Relaxed point defects in GaBeSiN3 (P21)

Each is one defect in a periodic cell, named by the atoms that it adds and removes. Nearby atoms may have rearranged, and its site needn't be the most stable one. Unless it was free, the lattice is the bulk crystal's, which may come from another functional.

Si in place of one N atom (Be16Ga16N47Si17, charge -2, atomic moments summing to 0.7 μB), loosely relaxed in r2SCAN:
96
Lattice="0 9.6959 0 -4.4638 4.8479 -7.7482 -7.4422 4.8479 7.7464" pbc="T T T"
Ga -4.827 7.468 -7.1
Ga -4.492 12.018 -6.875
N -4.494 9.427 -6.781
N -4.567 13.915 -6.778
Si -5.97 9.757 -5.93
Si -5.962 14.526 -5.903
N -5.989 11.481 -5.845
N -6.078 6.494 -5.7
N -5.977 9.096 -4.303
Be -5.958 12.103 -4.255
N -5.975 13.9 -4.265
N -2.948 4.125 -4.243
Be -5.945 7.227 -4.221
Si -3.01 7.331 -4.155
N -2.948 9.122 -4.208
Si -2.979 12.066 -4.242
Be -4.459 4.829 -3.46
Si -7.433 9.678 -3.488
Be -4.464 9.693 -3.451
N -7.458 11.458 -3.487
Si -7.424 14.539 -3.484
N -4.454 11.512 -3.441
N -7.498 16.314 -3.409
N -4.47 6.676 -3.332
Be -1.481 2.453 -1.866
N -1.489 4.207 -1.903
N -1.468 9.045 -1.869
N -7.426 9.051 -1.877
Be -7.422 12.15 -1.855
N -7.414 13.898 -1.881
N -4.468 4.187 -1.836
Be -7.452 7.311 -1.801
Be -1.468 7.309 -1.808
N -4.476 9.038 -1.822
Si -4.474 12.146 -1.817
Si -4.482 7.307 -1.744
N -8.889 11.668 -1.086
N -3.033 11.626 -1.012
N -5.933 11.65 -0.995
N -8.965 16.499 -0.988
Ga -2.961 4.863 -0.888
N -5.949 6.8 -0.936
N -3.002 6.799 -0.946
Ga -8.916 9.748 -0.881
Ga -5.963 9.728 -0.878
Ga -2.96 9.716 -0.891
Ga -8.913 14.583 -0.936
Ga -5.953 14.568 -0.874
Ga -8.839 12.251 0.81
Ga -2.876 2.467 0.879
Ga -8.907 7.227 0.893
Ga -5.943 7.325 0.924
Ga -2.987 7.299 0.912
N -8.832 9.124 0.949
Ga -5.898 12.146 0.895
N -8.835 14.179 0.944
N -2.99 4.425 0.999
N -5.955 9.241 1.004
N -2.965 9.207 0.975
N -5.955 14.073 1.006
Si -10.587 11.392 1.653
Be -4.464 4.893 1.827
Be -10.433 9.389 1.801
Si -7.436 9.741 1.803
Be -4.439 9.754 1.815
N -7.382 11.473 1.839
Be -10.417 14.57 1.825
Si -7.404 14.602 1.825
N -7.405 6.63 1.89
N -4.472 6.634 1.884
N -4.431 11.493 1.874
N -10.417 16.331 1.886
N -7.474 9.129 3.441
N -7.468 13.954 3.447
N -4.423 4.197 3.479
Be -7.435 7.271 3.482
Si -4.439 7.266 3.481
N -4.411 9.051 3.472
Be -7.454 12.107 3.461
Si -4.444 12.107 3.485
Si -8.955 9.7 4.24
Be -5.938 4.844 4.28
N -5.895 6.687 4.256
Be -5.947 9.693 4.264
N -8.959 11.48 4.321
N -5.916 11.541 4.294
Si -8.916 14.551 4.281
N -8.959 16.314 4.253
N -5.945 4.206 5.9
Si -5.936 7.292 5.892
N -5.945 9.038 5.873
Si -5.951 12.17 5.925
N -7.434 6.757 6.53
N -7.407 11.642 6.715
Ga -7.446 9.728 6.806
Ga -7.437 14.577 6.895

Si in place of one N atom (Be16Ga16N47Si17, charge -4, atomic moments summing to 0.5 μB), loosely relaxed in r2SCAN:
96
Lattice="0 9.6959 0 -4.4638 4.8479 -7.7482 -7.4422 4.8479 7.7464" pbc="T T T"
Ga -4.941 7.411 -7.161
Ga -4.475 11.908 -6.861
N -4.448 9.428 -6.831
N -4.464 13.781 -6.743
Si -5.964 9.647 -5.97
Si -5.908 14.442 -5.952
N -5.979 11.385 -5.847
N -6.443 6.155 -5.218
N -5.982 9.062 -4.296
Be -5.922 12.04 -4.266
N -5.868 13.722 -4.285
N -2.915 4.094 -4.238
N -2.944 9.105 -4.224
Si -2.969 12.037 -4.23
Be -6.006 7.225 -4.096
Si -3.036 7.32 -4.136
Si -7.277 14.703 -3.716
Be -4.458 4.754 -3.486
Si -7.44 9.687 -3.493
N -7.452 11.458 -3.492
Be -4.446 9.678 -3.435
N -4.43 11.462 -3.431
N -7.603 6.747 -3.261
N -4.471 6.672 -3.294
N -7.375 13.971 -2.005
Be -1.478 2.46 -1.88
N -4.459 4.178 -1.853
N -1.479 4.211 -1.905
N -1.458 9.016 -1.903
N -7.44 9.106 -1.858
Be -7.406 12.216 -1.896
Be -1.469 7.3 -1.811
N -4.444 9.047 -1.797
Si -4.469 12.138 -1.817
Si -4.466 7.318 -1.717
Be -7.504 7.38 -1.741
N -8.885 11.716 -1.092
N -2.992 6.769 -0.951
N -3.043 11.646 -1.021
N -5.942 11.674 -1.004
Ga -8.848 14.633 -1.014
Ga -2.968 4.826 -0.877
N -5.946 6.831 -0.918
Ga -8.949 9.791 -0.883
Ga -5.945 9.753 -0.885
Ga -5.956 14.587 -0.926
N -9.011 16.55 -0.949
Ga -2.881 9.754 -0.841
Ga -8.917 12.257 0.805
Ga -8.924 7.25 0.914
Ga -2.963 7.23 0.913
Ga -5.933 7.345 0.933
Ga -5.9 12.169 0.888
N -8.826 14.18 0.894
Ga -2.734 2.391 0.984
N -3.035 4.425 0.996
N -8.83 9.149 0.95
N -2.974 9.115 0.97
N -5.962 9.263 0.997
N -5.962 14.095 0.974
Si -10.722 11.373 1.659
Be -4.47 4.906 1.815
Be -10.429 9.367 1.808
Si -7.436 9.762 1.797
Be -4.413 9.76 1.807
N -7.422 11.495 1.816
Be -10.406 14.551 1.796
Si -7.409 14.607 1.793
N -7.406 6.639 1.881
N -4.477 6.639 1.888
N -4.455 11.52 1.883
N -10.385 16.282 1.915
N -7.459 9.141 3.432
N -4.372 9.094 3.428
Be -7.465 12.121 3.448
N -7.469 13.967 3.418
N -4.449 4.238 3.481
Be -7.417 7.274 3.476
Si -4.404 7.312 3.466
Si -4.469 12.152 3.502
N -5.871 6.725 4.236
Si -8.943 9.692 4.238
Be -5.897 9.733 4.237
Be -5.944 4.881 4.287
N -8.97 11.469 4.302
N -5.953 11.587 4.292
Si -8.913 14.535 4.273
N -8.94 16.3 4.254
N -5.9 9.089 5.826
N -5.996 4.262 5.921
Si -5.911 7.348 5.858
Si -5.987 12.221 5.932
N -7.401 6.859 6.49
N -7.422 11.635 6.701
Ga -7.41 9.721 6.778
Ga -7.539 14.663 6.995

Si in place of one Be atom (Be15Ga16N48Si17, charge +2), loosely relaxed in r2SCAN:
96
Lattice="0 9.6959 0 -4.4638 4.8479 -7.7482 -7.4422 4.8479 7.7464" pbc="T T T"
Ga -4.47 7.296 -6.861
N -4.484 9.22 -6.76
Ga -4.467 12.146 -6.844
N -4.484 14.071 -6.757
N -5.949 6.618 -5.889
Si -5.949 9.731 -5.939
N -5.951 11.465 -5.893
Si -5.949 14.578 -5.935
N -2.934 4.188 -4.284
Be -5.954 7.263 -4.28
Si -3.02 7.276 -4.279
N -2.943 9.04 -4.287
N -5.978 9.1 -4.309
Be -5.955 12.106 -4.277
Si -2.985 12.098 -4.265
N -5.979 13.952 -4.306
Be -4.469 4.824 -3.475
Si -7.428 9.688 -3.494
Be -4.482 9.688 -3.473
N -7.476 11.465 -3.473
Si -7.44 14.521 -3.497
N -7.491 16.307 -3.468
N -4.423 6.674 -3.441
N -4.436 11.525 -3.448
N -4.462 4.192 -1.86
N -1.477 4.203 -1.884
N -7.43 9.044 -1.891
N -4.46 9.041 -1.862
N -1.478 9.048 -1.884
N -7.43 13.893 -1.889
Be -1.487 2.453 -1.809
Be -7.428 7.308 -1.824
Si -4.462 7.309 -1.81
Be -1.498 7.322 -1.752
Be -7.431 12.153 -1.834
Si -4.463 12.153 -1.82
N -5.927 6.798 -0.997
N -2.995 6.805 -0.982
N -8.956 11.649 -0.983
N -5.931 11.637 -1.002
N -3.004 11.652 -0.978
N -8.961 16.498 -0.985
Ga -2.971 4.872 -0.898
Ga -8.908 9.723 -0.913
Ga -5.952 9.709 -0.907
Ga -2.976 9.727 -0.892
Ga -8.916 14.567 -0.924
Ga -5.952 14.571 -0.914
Ga -5.906 12.152 0.842
Ga -2.974 2.452 0.894
Ga -8.943 7.294 0.9
Ga -5.937 7.289 0.882
Ga -2.982 7.301 0.903
Ga -8.977 12.156 0.859
N -2.947 4.379 0.972
N -8.895 9.231 0.965
N -5.976 9.223 0.984
N -2.947 9.23 0.975
N -8.901 14.072 0.959
N -5.977 14.064 0.982
Be -4.457 4.887 1.809
Be -10.427 9.724 1.813
Si -7.434 9.681 1.791
Be -4.462 9.722 1.817
Be -10.433 14.583 1.806
Si -7.44 14.587 1.757
N -7.436 6.609 1.855
N -4.473 6.622 1.877
N -10.42 11.472 1.879
N -7.432 11.469 1.866
N -4.481 11.473 1.882
N -10.426 16.318 1.875
N -7.462 9.107 3.435
N -7.492 13.893 3.423
N -4.428 4.199 3.47
Be -7.434 7.229 3.474
Si -4.456 7.252 3.483
N -4.438 9.038 3.468
Si -7.447 12.104 3.486
Si -4.419 12.129 3.467
Be -5.888 4.864 4.299
N -5.926 6.667 4.301
Si -8.935 9.621 4.254
Be -5.94 9.596 4.265
N -8.924 11.475 4.25
N -5.965 11.565 4.292
Si -8.981 14.549 4.277
N -8.961 16.306 4.267
N -5.959 4.202 5.891
Si -5.961 7.302 5.934
N -5.959 9.04 5.883
Si -5.956 12.176 5.988
N -7.421 6.799 6.753
N -7.422 11.647 6.756
Ga -7.446 9.713 6.86
Ga -7.451 14.577 6.865

Si in place of one Ga atom (Be16Ga15N48Si17, charge +1), relaxed in r2SCAN:
96
Lattice="0 9.6959 0 -4.4638 4.8479 -7.7482 -7.4422 4.8479 7.7464" pbc="T T T"
Ga -4.466 7.3 -6.871
Ga -4.46 12.142 -6.855
N -4.492 9.22 -6.756
N -4.474 14.078 -6.752
N -5.936 6.62 -5.896
Si -5.957 9.734 -5.935
N -5.953 11.47 -5.893
Si -5.947 14.577 -5.937
N -2.935 4.197 -4.299
Be -5.954 7.263 -4.28
Si -2.954 7.274 -4.261
N -2.935 9.046 -4.284
N -5.985 9.109 -4.304
Be -5.949 12.11 -4.274
Si -2.972 12.103 -4.265
N -5.98 13.953 -4.307
Be -4.459 4.829 -3.487
N -4.417 6.684 -3.475
Si -7.446 9.683 -3.489
Be -4.469 9.687 -3.476
N -4.432 11.532 -3.45
Si -7.441 14.531 -3.498
N -7.48 16.313 -3.475
N -7.488 11.466 -3.445
N -4.463 4.198 -1.866
N -1.478 4.202 -1.893
N -4.465 9.043 -1.864
N -1.48 9.049 -1.888
N -7.44 9.053 -1.878
N -7.426 13.891 -1.887
Be -1.491 2.459 -1.822
Be -7.435 7.3 -1.824
Si -4.458 7.308 -1.828
Be -1.487 7.308 -1.817
Be -7.39 12.167 -1.818
Si -4.459 12.159 -1.82
N -5.924 6.801 -1.004
N -3.005 6.805 -0.98
N -5.923 11.642 -1.001
N -3.006 11.655 -0.975
N -8.964 16.473 -0.973
Ga -2.966 4.876 -0.906
Ga -8.922 9.71 -0.892
Ga -5.952 9.713 -0.901
Ga -2.968 9.726 -0.906
Ga -8.917 14.55 -0.915
Ga -5.947 14.573 -0.902
N -9.001 11.676 -0.81
Ga -2.988 2.451 0.901
Ga -8.944 7.282 0.895
Ga -5.952 7.29 0.887
Ga -2.99 7.302 0.9
Si -8.938 12.142 0.906
Ga -5.943 12.144 0.869
N -2.948 4.382 0.97
N -8.911 9.203 0.968
N -5.99 9.229 0.988
N -2.945 9.233 0.97
N -8.871 13.912 0.964
N -5.966 14.061 0.983
Be -4.463 4.882 1.821
N -7.45 6.579 1.839
Be -10.406 9.71 1.798
Si -7.458 9.717 1.79
Be -4.47 9.726 1.821
N -10.318 11.541 1.81
N -7.546 11.495 1.75
Si -7.417 14.543 1.816
Be -10.458 14.558 1.836
N -4.481 6.628 1.891
N -4.493 11.471 1.88
N -10.423 16.294 1.874
N -7.468 9.119 3.424
N -7.467 13.943 3.447
N -4.431 4.194 3.47
Be -7.45 7.242 3.475
Si -4.463 7.262 3.501
N -4.432 9.043 3.471
Be -7.461 12.116 3.488
Si -4.467 12.109 3.488
Si -8.93 9.681 4.248
Be -5.94 4.828 4.281
N -5.909 6.676 4.34
Be -5.95 9.678 4.263
N -8.957 11.466 4.26
N -5.939 11.532 4.29
Si -8.928 14.536 4.256
N -8.961 16.316 4.271
N -5.951 4.192 5.899
N -5.962 9.042 5.895
Si -5.962 12.148 5.933
Si -5.979 7.315 5.962
N -7.435 6.791 6.758
N -7.424 11.649 6.754
Ga -7.456 9.727 6.854
Ga -7.451 14.558 6.855
